Relaxed point defects in SnHfO4 (P2/m)

Each is one defect in a periodic cell, named by the atoms that it adds and removes. Nearby atoms may have rearranged, and its site needn't be the most stable one. Unless it was free, the lattice is the bulk crystal's, which may come from another functional.

Sn in place of one O atom (Hf30O119Sn31, charge +2), loosely relaxed in r2SCAN:
180
Lattice="0.0164 0 -9.6037 0 -9.6301 0 -23.9957 0 -0.001" pbc="T T T"
Hf -14.351 -6.419 -9.585
Hf -9.566 -6.419 -9.603
Sn -4.794 -6.416 -9.578
Sn -19.215 -3.214 -9.555
Hf -14.348 -3.211 -9.59
Sn -4.783 -3.208 -9.581
Hf -14.351 -0.003 -9.584
Hf -9.565 -0.001 -9.603
Sn -4.793 -0.001 -9.58
O -20.03 -8.027 -8.826
O -10.487 -8.025 -8.652
O -0.905 -8.024 -8.677
O -15.299 -4.815 -8.653
O -10.487 -4.815 -8.651
O -5.702 -4.816 -8.652
O -1.035 -4.756 -8.723
O -1.032 -1.661 -8.721
O -15.299 -1.609 -8.654
O -10.487 -1.605 -8.651
O -5.703 -1.601 -8.653
O -15.302 -8.026 -8.645
O -5.691 -8.023 -8.644
O -20.108 -4.854 -8.631
O -20.107 -1.575 -8.632
Sn -21.912 -8.021 -8.255
O -22.641 -6.122 -8.311
O -22.637 -0.291 -8.31
O -17.71 -9.629 -8.135
O -3.298 -9.627 -8.13
O -17.71 -6.426 -8.135
O -12.89 -6.42 -8.139
O -8.088 -6.419 -8.135
O -3.295 -6.419 -8.129
O -22.542 -3.213 -8.116
O -17.725 -3.213 -8.137
O -12.889 -3.211 -8.14
O -8.088 -3.209 -8.133
O -3.365 -3.206 -8.081
O -12.89 -0.001 -8.139
O -8.088 0.001 -8.135
Hf -16.762 -8.027 -7.194
Hf -11.951 -8.025 -7.195
Hf -7.192 -8.024 -7.192
Sn -2.412 -8.025 -7.198
Sn -21.593 -4.796 -7.171
Hf -16.764 -4.808 -7.208
Hf -11.952 -4.814 -7.194
Hf -7.187 -4.813 -7.19
Sn -2.411 -4.799 -7.189
Sn -21.591 -1.628 -7.177
Hf -16.763 -1.617 -7.207
Hf -11.952 -1.606 -7.194
Hf -7.186 -1.605 -7.19
Sn -2.409 -1.613 -7.188
O -6.237 -9.625 -6.265
O -1.407 -9.611 -6.297
O -6.237 -6.421 -6.264
O -1.404 -6.436 -6.295
O -15.854 -3.212 -6.27
O -6.233 -3.209 -6.265
O -1.436 -3.209 -6.276
O -15.888 -6.419 -6.242
O -11.044 -6.42 -6.242
O -20.687 -3.213 -6.221
O -11.042 -3.21 -6.243
O -15.888 -0.005 -6.243
O -11.044 0 -6.242
O -20.689 -6.322 -6.094
O -20.684 -0.105 -6.099
O -13.458 -8.026 -5.761
O -13.454 -4.813 -5.751
O -13.454 -1.608 -5.751
O -18.285 -8.028 -5.704
O -8.648 -8.024 -5.729
O -3.819 -8.023 -5.711
O -23.082 -4.854 -5.678
O -18.25 -4.778 -5.724
O -8.647 -4.814 -5.728
O -3.821 -4.82 -5.712
O -23.076 -1.577 -5.69
O -18.251 -1.647 -5.726
O -8.647 -1.604 -5.728
O -3.822 -1.596 -5.712
Sn -21.805 -8.036 -5.604
Sn -19.1 -6.367 -4.779
Hf -14.357 -6.418 -4.811
Hf -9.572 -6.419 -4.781
Sn -4.803 -6.415 -4.815
Sn -23.984 -3.206 -4.805
Sn -19.207 -3.213 -4.755
Hf -14.369 -3.211 -4.802
Hf -9.57 -3.209 -4.782
Sn -4.795 -3.209 -4.815
Sn -19.098 -0.06 -4.778
Hf -14.358 -0.004 -4.81
Hf -9.572 0 -4.781
Sn -4.803 -0.001 -4.816
Sn -0.143 -6.356 -4.676
Sn -0.119 -0.049 -4.69
O -20.327 -8.032 -4.01
O -15.291 -8.026 -3.865
O -5.691 -8.023 -3.857
O -1.009 -8.02 -3.861
O -15.312 -4.821 -3.865
O -5.714 -4.813 -3.876
O -15.312 -1.602 -3.865
O -5.715 -1.604 -3.877
O -10.501 -8.025 -3.84
O -20.099 -4.817 -3.792
O -10.499 -4.814 -3.84
O -0.982 -4.754 -3.831
O -20.098 -1.609 -3.791
O -10.499 -1.605 -3.84
O -0.974 -1.648 -3.839
O -22.499 -3.211 -3.364
O -17.729 -9.613 -3.306
O -8.084 -9.628 -3.328
O -22.56 -6.469 -3.277
O -17.731 -6.443 -3.306
O -12.908 -6.419 -3.345
O -8.084 -6.42 -3.329
O -3.347 -6.39 -3.345
O -17.711 -3.213 -3.34
O -12.913 -3.21 -3.339
O -8.087 -3.209 -3.324
O -3.377 -3.205 -3.32
O -12.908 -0.002 -3.344
O -3.35 -0.022 -3.343
O -22.56 -9.596 -3.247
Hf -16.706 -8.027 -2.387
Hf -11.981 -8.025 -2.395
Hf -7.177 -8.024 -2.386
Sn -2.53 -8.022 -2.426
Sn -21.604 -4.805 -2.388
Hf -16.759 -4.802 -2.404
Hf -11.978 -4.815 -2.394
Hf -7.172 -4.813 -2.388
Sn -2.466 -4.785 -2.383
Sn -21.6 -1.619 -2.381
Hf -16.759 -1.623 -2.403
Hf -11.978 -1.605 -2.394
Hf -7.172 -1.605 -2.388
Sn -2.459 -1.624 -2.387
Sn -21.583 -8.031 -2.282
O -1.488 -9.594 -1.553
O -1.492 -6.446 -1.554
O -20.655 -6.415 -1.456
O -15.856 -3.213 -1.462
O -1.509 -3.206 -1.471
O -11.063 -9.628 -1.445
O -6.234 -9.627 -1.45
O -15.868 -6.404 -1.446
O -11.063 -6.422 -1.445
O -6.234 -6.419 -1.449
O -20.728 -3.214 -1.396
O -11.06 -3.21 -1.447
O -6.23 -3.209 -1.45
O -20.646 -0.009 -1.45
O -15.869 -0.019 -1.445
O -18.218 -8.027 -0.968
O -23.171 -4.801 -1.037
O -23.168 -1.622 -1.027
O -13.478 -8.026 -0.947
O -8.652 -8.024 -0.936
O -3.857 -8.022 -0.897
O -18.271 -4.774 -0.946
O -13.461 -4.817 -0.936
O -8.652 -4.815 -0.937
O -3.851 -4.821 -0.892
O -18.27 -1.654 -0.945
O -13.461 -1.604 -0.936
O -8.652 -1.604 -0.937
O -3.849 -1.594 -0.895
O -22.917 -8.023 -0.649
Sn -19.098 -6.392 -0.041
Sn -0.182 -6.328 -0.05
Hf -9.58 -3.209 0.001
Sn -0.011 -3.211 -0.017
Sn -0.178 -0.089 -0.049
Sn -19.096 -0.035 -0.039

Sn in place of one O atom (Hf30O119Sn31, charge +4), loosely relaxed in r2SCAN:
180
Lattice="0.0164 0 -9.6037 0 -9.6301 0 -23.9957 0 -0.001" pbc="T T T"
Hf -9.5 -6.401 -9.601
Sn -0.052 -6.418 -9.595
Sn -19.259 -3.211 -9.569
Hf -14.465 -3.209 -9.586
Sn -0.041 -3.209 -9.582
Hf -9.499 -0.018 -9.601
Sn -0.051 0 -9.595
Hf -9.57 -3.21 -9.541
O -15.408 -8.025 -9.012
O -10.52 -8.025 -8.681
O -5.69 -8.025 -8.675
O -15.371 -4.883 -8.734
O -20.189 -4.827 -8.689
O -10.599 -4.846 -8.669
O -5.687 -4.811 -8.672
O -20.19 -1.597 -8.688
O -10.599 -1.574 -8.668
O -5.687 -1.609 -8.672
O -15.372 -1.535 -8.734
O -0.916 -8.024 -8.641
O -0.927 -4.819 -8.647
O -0.927 -1.599 -8.648
O -20.026 -8.027 -8.496
O -22.53 -9.625 -8.148
O -3.31 -9.629 -8.131
O -22.53 -6.424 -8.148
O -17.858 -6.405 -8.146
O -8.085 -6.417 -8.126
O -3.31 -6.421 -8.131
O -22.554 -3.21 -8.129
O -17.741 -3.212 -8.129
O -13.045 -3.209 -8.082
O -8.11 -3.21 -8.107
O -3.306 -3.209 -8.131
O -17.86 -0.015 -8.145
O -8.085 -0.003 -8.126
O -13.199 -9.441 -8.008
O -13.196 -6.607 -8.01
Sn -21.767 -8.025 -7.175
Hf -14.873 -8.025 -7.151
Hf -11.776 -8.024 -7.162
Hf -7.12 -8.025 -7.201
Sn -2.404 -8.025 -7.193
Sn -21.646 -4.81 -7.218
Hf -16.794 -4.845 -7.224
Hf -12.042 -4.81 -7.196
Hf -7.12 -4.813 -7.196
Sn -2.4 -4.813 -7.194
Sn -21.647 -1.609 -7.218
Hf -16.795 -1.576 -7.225
Hf -12.04 -1.612 -7.195
Hf -7.12 -1.608 -7.196
Sn -2.399 -1.604 -7.194
Sn -18.416 -8.026 -7.04
O -20.625 -9.589 -6.31
O -15.742 -9.597 -6.295
O -1.459 -9.628 -6.273
O -20.626 -6.46 -6.309
O -15.744 -6.455 -6.294
O -11.072 -6.377 -6.272
O -1.459 -6.421 -6.274
O -20.65 -3.209 -6.326
O -15.873 -3.209 -6.319
O -11.137 -3.21 -6.279
O -1.448 -3.209 -6.28
O -11.073 -0.041 -6.272
O -6.242 -9.627 -6.238
O -6.243 -6.422 -6.238
O -6.228 -3.21 -6.249
O -8.686 -8.025 -5.791
O -8.655 -4.806 -5.762
O -8.655 -1.613 -5.762
O -23.088 -8.026 -5.672
O -13.477 -8.025 -5.664
O -3.845 -8.024 -5.731
O -18.284 -4.864 -5.713
O -13.48 -4.863 -5.683
O -23.042 -4.83 -5.713
O -3.842 -4.814 -5.73
O -23.042 -1.591 -5.713
O -18.286 -1.556 -5.716
O -13.479 -1.557 -5.681
O -3.842 -1.605 -5.73
Sn -19.235 -3.21 -4.856
Hf -9.508 -6.406 -4.807
Sn -4.76 -6.417 -4.797
Sn -0.057 -6.409 -4.783
Hf -14.356 -3.211 -4.835
Hf -9.546 -3.21 -4.821
Sn -4.76 -3.211 -4.794
Sn -0.019 -3.211 -4.813
Hf -9.508 -0.013 -4.807
Sn -4.76 -0.002 -4.797
Sn -0.056 -0.013 -4.782
Sn -19.372 -6.321 -4.674
Sn -19.37 -0.099 -4.674
Hf -14.403 -6.353 -4.566
Hf -14.402 -0.067 -4.564
O -20.168 -8.025 -3.894
O -10.52 -8.025 -3.919
O -5.697 -8.025 -3.857
O -15.383 -4.755 -3.858
O -10.512 -4.819 -3.886
O -5.707 -4.815 -3.86
O -0.932 -4.805 -3.864
O -15.382 -1.665 -3.857
O -10.512 -1.601 -3.887
O -5.706 -1.605 -3.861
O -0.932 -1.616 -3.864
O -15.385 -8.025 -3.848
O -0.922 -8.026 -3.84
O -20.224 -4.734 -3.84
O -20.224 -1.684 -3.84
O -17.807 -9.608 -3.377
O -22.534 -6.408 -3.353
O -17.809 -6.444 -3.376
O -17.804 -3.209 -3.38
O -12.908 -3.21 -3.351
O -22.533 -0.012 -3.353
O -8.104 -9.627 -3.327
O -8.104 -6.423 -3.327
O -3.312 -6.417 -3.333
O -22.595 -3.209 -3.308
O -8.116 -3.21 -3.338
O -3.317 -3.209 -3.326
O -3.312 -0.002 -3.334
O -12.923 -9.628 -3.249
O -12.924 -6.423 -3.249
Sn -21.717 -8.025 -2.406
Hf -16.876 -8.025 -2.395
Hf -11.838 -8.025 -2.381
Hf -7.132 -8.025 -2.385
Sn -2.41 -8.025 -2.401
Sn -21.697 -4.792 -2.366
Hf -16.885 -4.784 -2.425
Hf -11.906 -4.79 -2.405
Hf -7.153 -4.806 -2.391
Sn -2.4 -4.811 -2.4
Sn -21.697 -1.626 -2.365
Hf -16.884 -1.636 -2.424
Hf -11.905 -1.631 -2.404
Hf -7.153 -1.614 -2.391
Sn -2.4 -1.607 -2.399
O -15.886 -6.394 -1.588
O -15.886 -0.025 -1.587
O -20.704 -9.612 -1.512
O -1.469 -9.627 -1.478
O -20.705 -6.437 -1.514
O -11.023 -6.403 -1.452
O -1.47 -6.421 -1.479
O -15.954 -3.21 -1.475
O -11.026 -3.21 -1.458
O -6.242 -3.21 -1.456
O -1.466 -3.209 -1.469
O -11.023 -0.017 -1.452
O -6.257 -6.413 -1.44
O -20.715 -3.21 -1.45
O -6.257 -0.006 -1.44
O -13.399 -8.024 -0.993
O -23.084 -8.023 -0.895
O -18.351 -8.027 -0.945
O -8.667 -8.024 -0.943
O -3.854 -8.024 -0.939
O -23.094 -4.821 -0.888
O -18.319 -4.797 -0.946
O -8.664 -4.788 -0.911
O -3.843 -4.816 -0.935
O -13.44 -4.749 -0.939
O -13.44 -1.67 -0.939
O -23.094 -1.597 -0.888
O -18.316 -1.627 -0.945
O -8.664 -1.631 -0.911
O -3.844 -1.603 -0.935
Hf -14.356 -6.385 -0.221
Hf -14.356 -0.034 -0.223
Sn -19.28 -6.38 -0.077
Sn -19.279 -0.046 -0.076
Sn -4.764 -6.417 -0.005
Sn -4.759 -3.21 -0.009
Sn -4.764 -0.002 -0.006

Sn in place of one O atom (Hf30O119Sn31, charge +3, atomic moments summing to 0.8 μB), loosely relaxed in r2SCAN:
180
Lattice="0.0164 0 -9.6037 0 -9.6301 0 -23.9957 0 -0.001" pbc="T T T"
Hf -14.341 -6.419 -9.59
Hf -9.567 -6.419 -9.603
Sn -4.802 -6.417 -9.58
Sn -19.217 -3.214 -9.555
Hf -14.336 -3.211 -9.596
Hf -9.565 -3.21 -9.603
Sn -4.795 -3.209 -9.581
Hf -14.341 -0.004 -9.59
Hf -9.567 -0.001 -9.603
Sn -4.803 0 -9.58
O -20.01 -8.027 -8.785
O -10.488 -8.025 -8.651
O -0.915 -8.023 -8.676
O -15.299 -4.814 -8.659
O -10.486 -4.815 -8.651
O -1.018 -4.753 -8.706
O -1.017 -1.663 -8.705
O -15.3 -1.61 -8.659
O -10.486 -1.605 -8.651
O -15.299 -8.027 -8.648
O -5.682 -8.023 -8.638
O -20.131 -4.862 -8.64
O -5.696 -4.817 -8.648
O -20.131 -1.565 -8.64
O -5.697 -1.601 -8.648
Sn -21.89 -8.022 -8.306
O -22.68 -6.192 -8.214
O -22.679 -0.222 -8.212
O -17.708 -9.629 -8.136
O -17.708 -6.427 -8.136
O -12.892 -6.42 -8.141
O -8.085 -6.419 -8.138
O -3.287 -6.416 -8.137
O -22.544 -3.211 -8.106
O -17.735 -3.214 -8.138
O -12.889 -3.211 -8.143
O -8.084 -3.21 -8.137
O -3.359 -3.207 -8.09
O -12.892 -0.002 -8.141
O -8.085 0.001 -8.138
O -3.289 0 -8.137
Hf -16.739 -8.027 -7.199
Hf -11.949 -8.026 -7.196
Hf -7.199 -8.024 -7.191
Sn -2.433 -8.024 -7.197
Sn -21.585 -4.795 -7.164
Hf -16.748 -4.806 -7.215
Hf -11.95 -4.815 -7.196
Hf -7.192 -4.814 -7.19
Sn -2.425 -4.796 -7.188
Sn -21.585 -1.624 -7.167
Hf -16.748 -1.619 -7.215
Hf -11.95 -1.607 -7.195
Hf -7.192 -1.605 -7.19
Sn -2.424 -1.617 -7.187
O -6.237 -9.626 -6.265
O -1.404 -9.609 -6.302
O -6.236 -6.422 -6.265
O -1.403 -6.436 -6.301
O -15.861 -3.212 -6.268
O -6.233 -3.209 -6.265
O -1.43 -3.208 -6.278
O -20.689 -6.389 -6.15
O -15.894 -6.417 -6.24
O -11.048 -6.421 -6.241
O -20.692 -3.21 -6.215
O -11.045 -3.21 -6.242
O -20.685 -0.035 -6.153
O -15.894 -0.009 -6.24
O -11.048 0 -6.241
O -13.466 -8.026 -5.765
O -13.459 -4.814 -5.755
O -13.459 -1.609 -5.755
O -18.279 -8.028 -5.709
O -8.649 -8.024 -5.731
O -3.818 -8.023 -5.706
O -23.067 -4.856 -5.667
O -18.268 -4.776 -5.746
O -8.649 -4.815 -5.731
O -3.818 -4.82 -5.706
O -23.065 -1.564 -5.673
O -18.269 -1.649 -5.746
O -8.649 -1.604 -5.731
O -3.819 -1.597 -5.706
Sn -21.785 -8.03 -5.507
Sn -19.077 -6.367 -4.796
Hf -14.35 -6.418 -4.81
Hf -9.573 -6.419 -4.784
Sn -4.812 -6.416 -4.814
Sn -23.983 -3.206 -4.806
Sn -19.2 -3.213 -4.755
Hf -14.359 -3.211 -4.802
Hf -9.57 -3.21 -4.784
Sn -4.804 -3.209 -4.812
Sn -19.076 -0.059 -4.796
Hf -14.351 -0.004 -4.81
Hf -9.573 0 -4.784
Sn -4.812 -0.002 -4.814
Sn -0.174 -6.327 -4.681
Sn -0.163 -0.08 -4.687
O -20.309 -8.029 -3.993
O -15.298 -8.027 -3.866
O -0.977 -8.02 -3.886
O -15.316 -4.82 -3.866
O -5.705 -4.815 -3.867
O -15.316 -1.604 -3.865
O -5.706 -1.603 -3.868
O -10.499 -8.025 -3.841
O -5.679 -8.024 -3.848
O -20.127 -4.833 -3.83
O -10.496 -4.815 -3.841
O -0.981 -4.737 -3.818
O -0.977 -1.669 -3.822
O -20.126 -1.592 -3.829
O -10.496 -1.605 -3.841
O -3.324 -6.393 -3.361
O -3.326 -0.02 -3.36
O -22.549 -9.568 -3.303
O -17.736 -9.617 -3.305
O -8.081 -9.628 -3.332
O -22.549 -6.488 -3.319
O -17.737 -6.439 -3.305
O -12.909 -6.42 -3.346
O -8.081 -6.421 -3.333
O -22.514 -3.209 -3.346
O -17.724 -3.213 -3.338
O -12.912 -3.211 -3.342
O -8.083 -3.21 -3.329
O -3.376 -3.206 -3.317
O -12.909 -0.002 -3.346
Hf -16.702 -8.028 -2.392
Hf -11.976 -8.026 -2.398
Hf -7.184 -8.024 -2.386
Sn -2.534 -8.022 -2.429
Sn -21.598 -4.807 -2.391
Hf -16.748 -4.802 -2.405
Hf -11.972 -4.815 -2.397
Hf -7.18 -4.814 -2.388
Sn -2.476 -4.784 -2.378
Sn -21.597 -1.613 -2.388
Hf -16.748 -1.623 -2.404
Hf -11.972 -1.606 -2.397
Hf -7.179 -1.605 -2.388
Sn -2.473 -1.627 -2.38
Sn -21.576 -8.028 -2.273
O -1.471 -9.592 -1.57
O -1.472 -6.451 -1.572
O -6.234 -9.627 -1.452
O -6.233 -6.42 -1.451
O -15.862 -3.213 -1.462
O -6.229 -3.209 -1.452
O -1.494 -3.206 -1.469
O -11.065 -9.628 -1.445
O -20.67 -6.416 -1.437
O -15.883 -6.407 -1.44
O -11.065 -6.423 -1.445
O -20.722 -3.211 -1.411
O -11.061 -3.21 -1.446
O -20.666 -0.005 -1.433
O -15.883 -0.018 -1.439
O -18.242 -8.028 -0.976
O -13.483 -8.026 -0.954
O -23.139 -4.825 -0.996
O -18.284 -4.769 -0.952
O -18.284 -1.658 -0.952
O -23.136 -1.595 -0.989
O -8.653 -8.024 -0.938
O -3.848 -8.023 -0.894
O -13.464 -4.819 -0.944
O -8.653 -4.815 -0.939
O -3.845 -4.823 -0.886
O -13.465 -1.604 -0.944
O -8.653 -1.604 -0.939
O -3.844 -1.593 -0.887
O -22.909 -8.023 -0.636
Sn -19.078 -6.388 -0.041
Sn -0.204 -6.331 -0.036
Sn -0.005 -3.209 -0.018
Sn -0.203 -0.085 -0.035
Sn -19.077 -0.039 -0.04

Sn in place of one O atom (Hf30O119Sn31, charge +1, atomic moments summing to 0.8 μB), loosely relaxed in r2SCAN:
180
Lattice="0.0164 0 -9.6037 0 -9.6301 0 -23.9957 0 -0.001" pbc="T T T"
Hf -14.353 -6.418 -9.585
Hf -9.567 -6.419 -9.603
Sn -4.794 -6.417 -9.586
Hf -14.35 -3.21 -9.592
Hf -9.566 -3.21 -9.603
Sn -4.784 -3.211 -9.586
Hf -14.353 -0.003 -9.585
Hf -9.567 -0.001 -9.603
Sn -4.796 -0.002 -9.583
Sn -19.211 -3.212 -9.55
O -20.009 -8.026 -8.808
O -10.495 -8.025 -8.656
O -5.715 -8.025 -8.655
O -0.91 -8.026 -8.675
O -15.293 -4.814 -8.654
O -10.496 -4.815 -8.655
O -5.725 -4.817 -8.663
O -1.042 -4.754 -8.721
O -1.042 -1.66 -8.721
O -15.293 -1.608 -8.654
O -10.496 -1.605 -8.655
O -5.724 -1.603 -8.662
O -15.295 -8.026 -8.646
O -20.085 -4.853 -8.624
O -20.084 -1.57 -8.624
Sn -21.905 -8.027 -8.25
O -22.633 -6.126 -8.307
O -22.625 -0.3 -8.325
O -17.691 -9.627 -8.134
O -3.321 -9.626 -8.129
O -17.691 -6.425 -8.134
O -12.891 -6.42 -8.137
O -8.104 -6.42 -8.13
O -3.322 -6.421 -8.132
O -22.523 -3.207 -8.127
O -17.709 -3.212 -8.134
O -12.89 -3.21 -8.138
O -8.104 -3.21 -8.129
O -3.386 -3.208 -8.08
O -12.891 -0.001 -8.137
O -8.104 0 -8.13
Hf -16.76 -8.026 -7.188
Hf -11.952 -8.025 -7.195
Hf -7.193 -8.025 -7.194
Sn -2.415 -8.023 -7.199
Sn -21.588 -4.792 -7.171
Hf -16.763 -4.807 -7.203
Hf -11.955 -4.814 -7.195
Hf -7.187 -4.814 -7.193
Sn -2.416 -4.802 -7.188
Sn -21.587 -1.624 -7.17
Hf -16.763 -1.615 -7.203
Hf -11.955 -1.607 -7.195
Hf -7.187 -1.606 -7.193
Sn -2.416 -1.614 -7.189
O -6.252 -9.627 -6.264
O -1.432 -9.616 -6.295
O -6.252 -6.422 -6.264
O -1.432 -6.43 -6.3
O -15.837 -3.211 -6.273
O -6.249 -3.209 -6.264
O -1.456 -3.208 -6.272
O -15.867 -6.418 -6.247
O -11.044 -6.42 -6.245
O -20.655 -3.209 -6.231
O -11.042 -3.21 -6.247
O -15.867 -0.003 -6.248
O -11.044 0 -6.245
O -20.667 -6.327 -6.107
O -20.662 -0.098 -6.104
O -13.449 -8.025 -5.756
O -18.257 -8.025 -5.695
O -8.655 -8.025 -5.728
O -3.843 -8.024 -5.718
O -23.067 -4.825 -5.695
O -18.226 -4.781 -5.715
O -13.445 -4.812 -5.746
O -8.654 -4.815 -5.728
O -3.847 -4.819 -5.718
O -23.073 -1.585 -5.695
O -18.223 -1.643 -5.715
O -13.445 -1.608 -5.746
O -8.654 -1.604 -5.728
O -3.845 -1.598 -5.718
Sn -21.83 -8.024 -5.616
Sn -19.104 -6.367 -4.777
Hf -14.356 -6.418 -4.81
Hf -9.574 -6.419 -4.782
Sn -4.807 -6.417 -4.816
Sn -23.984 -3.213 -4.804
Sn -19.202 -3.212 -4.756
Hf -14.369 -3.21 -4.8
Hf -9.572 -3.21 -4.783
Sn -4.8 -3.21 -4.815
Sn -19.101 -0.056 -4.778
Hf -14.356 -0.003 -4.81
Hf -9.574 0 -4.782
Sn -4.808 -0.002 -4.817
Sn -0.103 -6.377 -4.704
Sn -0.119 -0.054 -4.696
O -20.313 -8.025 -4.014
O -15.283 -8.026 -3.866
O -5.716 -8.025 -3.866
O -1.023 -8.032 -3.857
O -15.305 -4.821 -3.865
O -5.738 -4.814 -3.882
O -15.305 -1.601 -3.865
O -5.738 -1.606 -3.883
O -10.508 -8.025 -3.844
O -20.079 -4.814 -3.784
O -10.507 -4.815 -3.845
O -0.976 -4.777 -3.841
O -0.981 -1.654 -3.836
O -20.075 -1.608 -3.783
O -10.507 -1.605 -3.845
O -22.483 -3.208 -3.363
O -22.544 -9.587 -3.254
O -17.718 -9.61 -3.307
O -17.719 -6.442 -3.307
O -12.908 -6.419 -3.341
O -8.101 -6.421 -3.323
O -3.372 -6.394 -3.338
O -17.696 -3.212 -3.341
O -12.913 -3.21 -3.335
O -8.104 -3.21 -3.319
O -3.392 -3.211 -3.32
O -12.908 -0.001 -3.341
O -8.1 0.001 -3.324
O -3.373 -0.026 -3.339
O -22.547 -6.452 -3.228
Hf -16.707 -8.026 -2.386
Hf -11.981 -8.025 -2.394
Hf -7.179 -8.025 -2.388
Sn -2.528 -8.025 -2.431
Sn -21.597 -4.801 -2.377
Hf -16.761 -4.802 -2.403
Hf -11.979 -4.815 -2.393
Hf -7.174 -4.814 -2.389
Sn -2.456 -4.792 -2.393
Sn -21.597 -1.612 -2.381
Hf -16.761 -1.62 -2.403
Hf -11.979 -1.605 -2.393
Hf -7.174 -1.606 -2.389
Sn -2.461 -1.628 -2.389
Sn -21.575 -8.022 -2.278
O -1.51 -9.601 -1.542
O -1.507 -6.451 -1.542
O -15.852 -6.403 -1.453
O -6.249 -6.42 -1.45
O -15.841 -3.211 -1.469
O -6.244 -3.21 -1.45
O -1.52 -3.211 -1.468
O -15.853 -0.019 -1.452
O -11.062 -9.628 -1.448
O -6.249 -9.628 -1.45
O -20.625 -6.412 -1.445
O -11.062 -6.422 -1.448
O -20.709 -3.208 -1.392
O -11.059 -3.21 -1.449
O -20.625 -0.004 -1.448
O -18.192 -8.025 -0.955
O -23.168 -4.796 -1.03
O -23.176 -1.619 -1.04
O -13.47 -8.025 -0.942
O -8.659 -8.025 -0.935
O -3.877 -8.025 -0.909
O -18.245 -4.772 -0.935
O -13.453 -4.817 -0.932
O -8.66 -4.815 -0.936
O -3.867 -4.821 -0.907
O -18.244 -1.652 -0.935
O -13.453 -1.604 -0.932
O -8.659 -1.605 -0.936
O -3.869 -1.598 -0.904
O -22.907 -8.023 -0.641
Sn -0.179 -0.089 -0.051
Sn -19.091 -6.391 -0.034
Sn -0.18 -6.327 -0.047
Sn -0.01 -3.208 -0.014
Sn -19.09 -0.033 -0.035
